Relaxed structures: amorphous Sn39Ga30In26Si5 oxide

A learned potential made each cell by melting and quenching, and DFT then relaxed it at 0 K.

A cell of the glass, with its volume free (Ga11In9O62Si2Sn14), relaxed in r2SCAN+rVV10:
98
Lattice="10.6993 0 0 0 10.6993 0 0 0 10.6993" pbc="T T T"
O 0.444 8.089 0.077
O 7.865 10.422 0.108
Ga 3.613 0.817 0.209
O 8.912 2.12 0.615
O 3.604 2.553 0.789
O 6.33 6.138 0.775
In 2.515 4.34 1.005
Ga 6.293 9.772 0.997
Ga 1.351 9.471 1.097
O 8.39 7.775 1.24
O 5.135 0.529 1.276
O 3.707 6.059 1.265
O 10.26 10.095 1.294
O 6.205 3.749 1.426
Sn 10.169 3.764 1.554
O 4.99 8.524 1.584
O 0.763 5.457 1.658
Sn 8.971 0.706 2.069
O 1.258 2.997 2.142
Sn 5.113 2.279 2.264
O 2.039 0.09 2.367
O 8.842 5.272 2.421
Sn 5.307 5.469 2.461
Si 8.705 6.935 2.564
O 1.938 8.274 2.561
O 7.35 10.393 2.623
O 9.351 2.609 3.02
Ga 1.008 6.704 2.977
Ga 2.18 1.806 3.121
O 4.062 4.03 3.062
O 10.051 7.56 3.305
In 3.978 8.623 3.37
O 3.87 1.62 3.717
O 9.782 0.224 3.906
O 6.374 2.201 3.854
O 4.932 6.857 3.93
O 7.73 7.226 3.921
O 6.449 4.807 4.045
In 1.079 9.974 4.019
In 8.322 3.977 4.254
In 6.911 0.334 4.616
O 5.192 9.819 4.591
O 1.449 6.306 4.728
O 1.436 1.337 4.771
In 4.688 3.175 5.103
O 10.496 3.84 5.062
Sn 10.195 1.802 5.188
Sn 9.007 8.259 5.206
O 2.687 8.961 5.189
Sn 6.22 6.259 5.413
O 8.284 2.202 5.572
O 0.109 9.077 5.553
O 2.767 3.673 5.945
Ga 1.213 4.755 5.858
O 7.922 9.755 5.902
Ga 4.018 10.057 6.006
Ga 1.355 7.664 6.13
O 7.97 4.965 6.195
O 4.781 5.285 6.32
O 9.892 6.837 6.313
O 4.227 1.171 6.41
O 7.151 7.386 6.742
O 6.029 3.007 6.829
O 0.092 1.09 6.933
In 2.157 1.913 7.04
Ga 7.812 3.327 7.135
O 2.049 6.089 7.183
O 4.672 9.113 7.441
O 0.887 3.644 7.662
O 2.245 10.614 7.725
Sn 3.567 4.855 7.846
Sn 8.678 6.298 7.811
O 0.944 8.409 7.828
Ga 0.389 10.184 7.782
In 6.746 9.111 7.993
O 7.009 0.491 8.105
Sn 5.299 1.703 8.146
O 9.013 2.74 8.343
O 3.63 2.93 8.426
O 7.598 4.991 8.811
Ga 3.4 9.6 8.821
O 10.347 5.678 8.897
O 8.53 8.043 8.856
Si 0.543 4.309 9.081
O 9.857 10.469 9.17
O 4.467 0.379 9.34
In 1.358 7.028 9.277
O 4.816 5.466 9.369
Sn 8.369 1.282 9.471
O 3.264 7.847 9.512
O 2.053 4.986 9.599
O 6.455 2.52 9.658
O 5.99 8.726 9.973
Sn 6.377 4.442 10.229
O 0.188 3.49 10.407
Sn 9.309 8.925 10.512
O 2.406 10.211 10.489
Sn 4.8 7.252 10.637

A cell of the glass, with its volume free (Ga11In9O62Si2Sn14), relaxed in r2SCAN+rVV10:
98
Lattice="10.6718 0 0 0 10.6718 0 0 0 10.6718" pbc="T T T"
O 9.615 9.214 0.193
Ga 8.828 2.731 0.335
O 4.632 2.994 0.319
O 10.124 4.079 0.364
O 6.216 8.655 0.449
Ga 2.421 9.294 0.515
O 3.841 0.091 0.663
O 7.18 3.292 0.771
O 1.959 4.611 0.885
In 7.878 9.757 1.167
O 8.492 6.855 1.275
O 1.7 7.701 1.266
O 9.753 1.596 1.564
Sn 0.755 2.992 1.597
Sn 10.318 7.662 1.64
In 6.367 6.965 1.678
O 1.537 10.276 1.859
Ga 2.302 6.094 2.046
O 4.288 6.411 2.096
In 5.947 2.752 2.312
O 7.301 0.701 2.362
Sn 3.077 0.446 2.666
O 2.279 2.321 2.705
O 0.445 6.084 2.735
O 9.372 8.896 2.891
O 4.879 1.209 3.183
O 10.212 3.388 3.21
O 6.822 8.568 3.227
O 4.098 9.38 3.229
O 6.32 5.711 3.377
Sn 8.873 1.607 3.452
Si 4.564 5.606 3.534
O 4.831 3.932 3.631
O 2.838 5.321 3.682
O 7.503 3.051 3.758
Sn 5.987 10.296 3.819
O 8.841 6.166 4.235
Ga 8.353 8.02 4.303
Sn 10.561 4.986 4.38
In 3.077 3.286 4.461
O 7.678 0.211 4.753
Sn 7.458 4.796 4.787
O 1.715 8.832 4.829
O 10.12 0.885 4.892
O 4.598 6.655 4.874
Sn 3.596 8.37 4.947
O 2.951 1.148 5.037
O 1.166 3.528 5.323
O 5.02 9.716 5.607
O 0.788 6.136 5.731
O 9.57 8.737 5.661
O 9.137 4.12 5.803
In 1.132 1.387 5.915
O 7.239 7.655 5.945
Ga 0.555 7.947 5.916
O 5.362 1.782 6.17
Sn 8.928 10.584 6.268
O 3.574 4.305 6.389
O 6.289 4.712 6.37
Sn 4.122 0.41 6.781
In 4.896 6.235 7.045
O 3.481 7.805 6.953
O 8.281 1.701 7.086
In 1.587 4.683 7.091
O 2.301 10.503 7.314
Sn 5.084 3.294 7.361
Si 7.355 8.21 7.445
O 0.504 2.365 7.617
O 7.483 9.86 7.57
Sn 9.286 3.383 7.714
O 0.913 7.889 7.761
O 10.101 10.324 7.939
O 6.002 7.69 8.22
Ga 2.496 8.809 8.241
O 10.483 4.893 8.265
O 8.575 7.623 8.419
O 3.652 2.155 8.594
O 4.865 10.329 8.591
Ga 7.634 0.978 8.718
O 4.969 4.773 8.679
O 6.251 2.353 8.842
O 7.984 4.309 8.992
O 2.283 4.831 9.057
Sn 10.263 8.602 9.082
In 0.62 0.984 9.198
O 9.237 1.828 9.461
Ga 5.235 8.701 9.599
O 1.315 9.707 9.683
O 3.449 8.309 9.809
Sn 4.939 1.143 10.01
Ga 6.234 4.126 9.968
Ga 0.678 5.134 9.983
In 8.418 6.092 10.001
Ga 3.01 3.444 10.051
O 10.524 6.806 10.227
O 6.892 0.387 10.304
O 1.602 2.22 10.549
O 6.414 5.848 10.598

A cell of the glass, with its volume free (Ga10In10O62Si2Sn14), relaxed in r2SCAN+rVV10:
98
Lattice="10.7777 0 0 0 10.7777 0 0 0 10.7777" pbc="T T T"
In 7.911 10.738 0.013
O 8.306 2.003 0.326
O 5.403 3.333 0.308
O 9.681 9.746 0.346
O 6.353 9.481 0.567
O 5.826 6.26 0.68
O 3.994 0.361 0.757
Ga 9.727 3.157 0.766
O 8.548 4.596 0.816
O 1.056 8.26 0.784
O 1.722 4.961 1.182
Sn 2.156 9.997 1.205
O 2.532 2.348 1.256
Sn 2.44 6.792 1.326
Sn 9.841 7.98 1.317
O 3.664 8.659 1.31
O 8.001 7.195 1.521
Sn 4.541 2.178 1.689
Si 5.454 6.266 2.293
O 10.607 3.147 2.384
O 3.911 5.85 2.384
O 10.425 6.337 2.396
In 5.489 9.767 2.396
Sn 1.776 3.662 2.691
In 8.454 5.472 2.747
O 5.765 1.115 2.753
O 1.466 10.665 2.907
O 6.263 5.037 3.027
O 5.601 7.697 3.063
O 9.533 8.775 3.215
O 3.832 3.245 3.275
O 2.052 7.62 3.258
O 9.592 0.892 3.586
Ga 0.688 6.548 3.881
O 6.886 9.916 4.011
O 4.125 10.026 4.08
O 1.575 4.948 4.243
Sn 10.583 10.117 4.185
O 8.905 4.23 4.258
Sn 9.985 2.607 4.439
In 3.811 7.953 4.378
O 1.335 2.391 4.482
Sn 5.056 4.279 4.554
O 8.21 6.619 4.571
In 2.508 0.52 4.823
Sn 7.943 8.503 4.8
In 5.799 0.682 4.956
O 6.186 2.764 5.138
O 4.715 6.155 5.176
O 10.69 6.968 5.478
O 1.2 9.869 5.543
Ga 9.175 5.486 5.795
O 9.231 9.68 5.795
O 8.686 1.932 5.927
O 4.018 1.177 6.044
Ga 1.587 4.109 6
O 3.658 4.029 6.082
O 10.435 4.016 6.168
O 3.027 7.899 6.342
O 7.357 4.827 6.381
O 6.726 7.984 6.507
Ga 7.25 2.979 6.713
Ga 3.655 6.081 6.741
Ga 1.237 7.504 6.688
O 6.836 0.166 6.786
Ga 8.819 0.365 6.971
O 1.873 5.711 7.001
O 1.684 2.704 7.31
Sn 3.758 2.563 7.507
O 8.93 6.511 7.54
Sn 6.854 6.201 7.714
O 10.404 0.752 7.911
O 5.72 2.958 7.982
Sn 6.665 9.34 7.988
In 10.426 3.055 8.112
O 4.882 5.947 8.084
O 8.329 2.782 8.312
O 0.304 7.881 8.318
Si 10.101 6.532 8.733
O 8.409 10.028 8.695
O 10.673 5.069 8.838
O 4.846 9.455 8.849
O 3.337 1.102 8.884
O 6.815 7.616 9.214
In 10.625 9.905 9.188
O 3.155 3.617 9.283
O 6.953 4.983 9.45
Ga 4.674 0.255 9.789
O 6.337 0.961 9.754
Sn 6.969 2.899 9.766
In 4.495 4.992 9.992
Sn 2.02 2.122 10.087
O 9.42 7.017 10.147
O 0.139 2.677 10.174
O 3.388 6.72 10.302
O 1.4 0.108 10.369
In 5.042 8.038 10.432
Ga 7.765 6.147 10.731

A cell of the glass, with its volume free (Ga12In10O65SiSn15), relaxed in r2SCAN+rVV10:
103
Lattice="10.8933 0 0 0 10.8933 0 0 0 10.8933" pbc="T T T"
Ga 4.869 4.065 0.142
O 6.232 6.855 0.078
Sn 7.627 10.338 0.093
Ga 3.671 1.471 0.27
Ga 1.921 8.342 0.289
O 9.41 2.543 0.367
O 3.842 5.615 0.422
O 9.493 10.869 0.383
O 6.608 3.751 0.89
Sn 5.362 8.457 0.91
O 7.043 1.214 0.959
Ga 0.407 5.604 1.13
O 9.352 5.987 1.098
O 3.402 10.811 1.106
O 3.546 3.094 1.201
O 0.628 1.638 1.333
Si 9.909 1.095 1.49
O 6.927 9.332 1.84
Sn 1.582 10.661 1.928
Ga 3.64 6.167 2.135
O 1.629 8.657 2.124
O 1.816 6.142 2.338
Sn 7.128 2.517 2.482
O 10.806 4.448 2.634
O 4.41 7.859 2.61
O 10.565 10.74 2.563
O 9.031 1.741 2.746
Ga 3.896 3.392 2.957
O 4.815 5.039 3.001
O 5.218 2.12 3.13
Sn 9.187 5.643 3.162
O 7.515 6.761 3.438
Ga 1.162 7.478 3.51
O 7.694 4.177 3.55
O 2.788 10.513 3.628
O 10.295 7.229 3.847
In 7.3 8.784 3.874
O 2.642 3.945 4.113
Ga 0.743 3.726 4.246
O 5.564 10.122 4.187
In 9.834 0.574 4.415
O 0.683 1.822 4.44
Sn 3.983 8.887 4.388
In 6.098 5.6 4.547
O 7.28 1.87 4.565
O 2.54 7.484 4.824
Sn 5.45 1.082 4.872
O 9.866 4.475 4.982
O 0.412 10.021 5.111
O 8.426 10.057 5.094
O 5.639 7.677 5.214
Sn 2.006 0.386 5.306
O 3.617 1.722 5.325
Ga 8.343 3.29 5.258
Ga 3.243 3.617 5.991
O 1.33 3.843 6.136
O 5.008 4.54 6.065
O 8.35 7.442 6.102
In 9.991 8.775 6.085
O 3.153 9.675 6.107
O 9.305 1.901 6.253
O 7.645 4.714 6.27
O 0.356 7.15 6.641
O 5.925 0.877 6.778
In 9.513 5.798 6.753
Ga 6.672 7.828 6.837
Sn 2.299 7.908 6.988
O 1.403 1.014 7.059
Sn 0.145 2.589 7.17
In 7.961 0.234 7.358
O 6.636 9.452 7.633
O 3.399 3.024 7.718
Sn 6.366 4.667 7.845
O 9.605 9.917 7.8
O 4.223 8.085 7.912
O 10.359 4.3 8.002
O 2.488 6.222 8.14
Sn 4.835 1.854 8.223
O 6.715 2.754 8.24
O 6.499 6.616 8.19
O 1.336 8.996 8.385
Ga 5.057 9.587 8.583
O 3.911 0.111 8.655
In 1.753 0.087 8.9
O 10.694 1.647 8.91
In 0.655 5.799 8.928
O 9.605 6.773 8.864
O 4.944 4.641 9.244
O 7.662 0.746 9.374
In 4.232 6.56 9.392
O 7.828 4.627 9.532
In 10.309 8.875 9.496
O 2.229 1.788 10.026
O 5.098 2.156 10.209
Sn 7.549 2.625 10.239
Sn 8.126 6.497 10.332
O 5.789 9.748 10.327
O 8.479 8.542 10.433
Sn 0.445 2.624 10.482
O 0.897 4.506 10.605
O 0.699 7.084 10.702
O 3.666 8.194 10.707
O 1.059 9.953 10.756

A cell of the glass, with its volume free (Ga11In9O62Si2Sn14), relaxed in r2SCAN+rVV10:
98
Lattice="10.7662 0 0 0 10.7662 0 0 0 10.7662" pbc="T T T"
O 5.908 0.784 0.261
O 5.499 3.727 0.535
O 2.976 5.126 0.457
Sn 9.973 1.828 0.565
O 6.837 6.401 0.648
O 0.977 0.7 0.691
O 0.994 8.62 0.956
In 7.385 4.45 1.108
O 0.537 5.742 1.199
Sn 2.317 6.903 1.191
Sn 4.714 2.001 1.304
O 7.867 8.728 1.294
In 5.313 9.551 1.314
O 3.448 8.497 1.712
O 3.768 0.284 1.801
Si 7.248 7.359 1.929
Sn 2.032 10.097 1.871
O 10.229 3.228 1.989
O 9.171 0.915 2.318
Ga 0.737 4.51 2.638
Ga 8.31 10.055 2.56
O 6.525 10.583 2.71
O 7.438 3.405 2.826
O 8.154 6.334 2.764
O 5.946 7.881 2.756
O 2.115 3.329 2.991
O 2.15 6.165 3.047
Ga 9.029 2.58 3.219
O 5.067 2.088 3.276
O 9.431 9.035 3.646
O 5.084 5.448 3.689
O 1.59 10.214 3.765
O 10.252 4.915 4.047
In 9.55 6.915 4.124
In 5.974 3.719 4.333
Sn 5.717 0.413 4.417
Si 1.964 6.672 4.556
Sn 5.197 7.156 4.598
Ga 2.664 3.504 4.675
O 0.675 7.637 4.678
O 3.178 7.727 4.852
O 5.127 9.256 4.946
O 8.904 2.719 5.01
Sn 0.069 9.682 4.986
O 7.597 10.511 5.145
O 2.013 5.241 5.323
O 3.944 0.653 5.527
O 4.232 3.434 5.629
Ga 9.2 4.473 5.659
O 10.248 0.701 5.801
O 6.304 1.834 5.803
Sn 3.331 9.522 5.835
O 7.194 4.475 5.881
O 1.521 2.855 6.012
O 6.613 7.206 6.014
O 9.251 6.297 6.128
Sn 8.308 1.296 6.302
O 1.547 10.093 6.389
O 4.29 6.149 6.536
O 9.775 8.809 6.458
In 7.665 8.884 6.536
Ga 1.106 1.206 6.757
Sn 4.526 1.99 7.023
Ga 1.298 4.592 6.963
O 10.275 4.025 7.153
Sn 5.94 5.274 7.218
O 1.292 6.614 7.354
O 3.74 8.681 7.645
Sn 10.093 7.215 7.765
O 8.126 10.614 7.811
O 2.743 1.517 7.888
O 8.021 2.403 7.969
Ga 3.166 6.768 8.038
O 5.341 0.495 8.21
O 5.178 3.514 8.228
O 8.194 7.985 8.395
O 0.336 0.808 8.455
O 2.448 4.594 8.527
O 7.269 5.343 8.702
In 8.942 4.083 8.787
Ga 9.711 10.362 8.767
O 10.676 8.817 8.987
Ga 4.37 9.865 8.967
O 4.787 6.132 9.055
O 10.066 5.818 9.262
In 7.11 1.156 9.411
In 6.669 7.234 9.529
Sn 1.878 1.414 9.714
Sn 4.163 4.311 9.843
O 2.315 7.242 9.8
O 2.726 10.238 9.844
Ga 1.454 8.849 9.902
O 0.465 2.922 10.065
In 1.024 4.98 10.097
O 5.483 8.894 10.076
O 8.978 0.42 10.283
O 3.406 2.45 10.53
O 8.426 3.131 10.633

A cell of the glass, with its volume free (Ga10In10O62Si2Sn14), relaxed in r2SCAN+rVV10:
98
Lattice="10.6577 0 0 0 10.6577 0 0 0 10.6577" pbc="T T T"
Ga 5.954 7.151 0.314
O 9.477 10.016 0.439
In 1.595 6.898 0.731
Ga 5.284 9.984 0.749
O 3.971 2.473 0.754
O 6.619 0.628 0.875
O 8.838 1.832 0.945
O 0.81 2.744 0.862
O 7.556 6.557 1.018
Ga 0.525 10.086 1.366
In 5.639 3.639 1.538
O 5.091 8.201 1.542
Sn 9.667 3.479 1.609
Ga 8.247 0.157 1.746
Ga 2.386 2.282 1.732
O 9.982 5.468 1.729
O 4.494 5.246 2.027
O 1.322 8.553 2.134
O 1.82 0.601 2.283
O 7.687 3.974 2.372
O 4.725 10.411 2.632
O 2.117 6.178 2.675
O 7.484 9.261 2.684
In 8.239 5.971 2.928
O 9.869 10.428 2.865
O 2.47 3.62 3.129
Si 3.316 5.121 3.109
O 5.345 2.855 3.47
Sn 5.683 8.551 3.483
O 10.135 3.023 3.55
O 9.688 7.355 3.58
In 2.658 9.846 3.59
O 7.62 1.221 3.698
Ga 0.856 7.154 3.675
Ga 8.959 8.987 3.741
Sn 5.432 0.973 4.113
O 6.849 7.045 4.166
O 3.843 8.185 4.174
In 7.332 3.206 4.35
In 9.652 1.031 4.526
O 3.808 5.408 4.622
Sn 1.057 3.564 4.763
O 8.293 4.916 4.829
O 1.279 8.571 4.88
O 0.98 5.62 5.016
O 5.956 9.893 5.023
O 3.618 0.451 5.078
O 0.833 1.561 5.234
O 9.249 9.699 5.421
O 5.976 2.175 5.886
In 2.996 7.301 5.884
Sn 7.527 6.312 6.006
O 2.549 3.261 6.092
O 8.788 1.775 6.338
In 4.364 4.171 6.283
O 10.263 3.957 6.499
O 9.432 6.864 6.519
Ga 4.69 10.109 6.502
Sn 10.551 8.698 6.587
O 6.313 4.868 6.773
Ga 0.325 5.745 6.848
In 2.059 1.36 6.887
O 6.485 7.695 6.875
O 3.799 5.987 7.209
O 1.236 7.383 7.238
O 3.617 8.824 7.186
Sn 7.049 1.391 7.414
Si 9.436 2.896 7.39
O 6.334 10.222 7.527
O 0.828 10.276 7.585
O 3.858 0.75 7.684
O 8.003 3.337 8.049
O 1.332 4.979 8.248
O 9.247 9.046 8.225
Sn 7.296 8.633 8.355
O 10.445 2.168 8.45
O 4.445 3.819 8.569
Sn 6.444 4.648 8.805
O 7.814 6.265 8.923
O 8.284 0.777 8.992
O 2.191 2.186 8.998
In 2.696 9.384 8.975
O 6.015 1.847 9.055
Sn 3.264 5.677 9.058
Sn 10.124 10.633 9.238
Sn 4.075 1.814 9.447
Sn 0.942 3.596 9.656
O 5.203 5.917 9.854
O 2.929 7.52 9.896
O 6.381 8.745 10.072
O 9.7 4.194 10.159
O 10.607 7.323 10.231
O 1.193 10.267 10.218
O 4.002 10.543 10.229
Ga 7.444 1.856 10.328
O 6.89 3.697 10.535
Sn 9.137 6.116 10.477
O 2.252 4.917 10.643
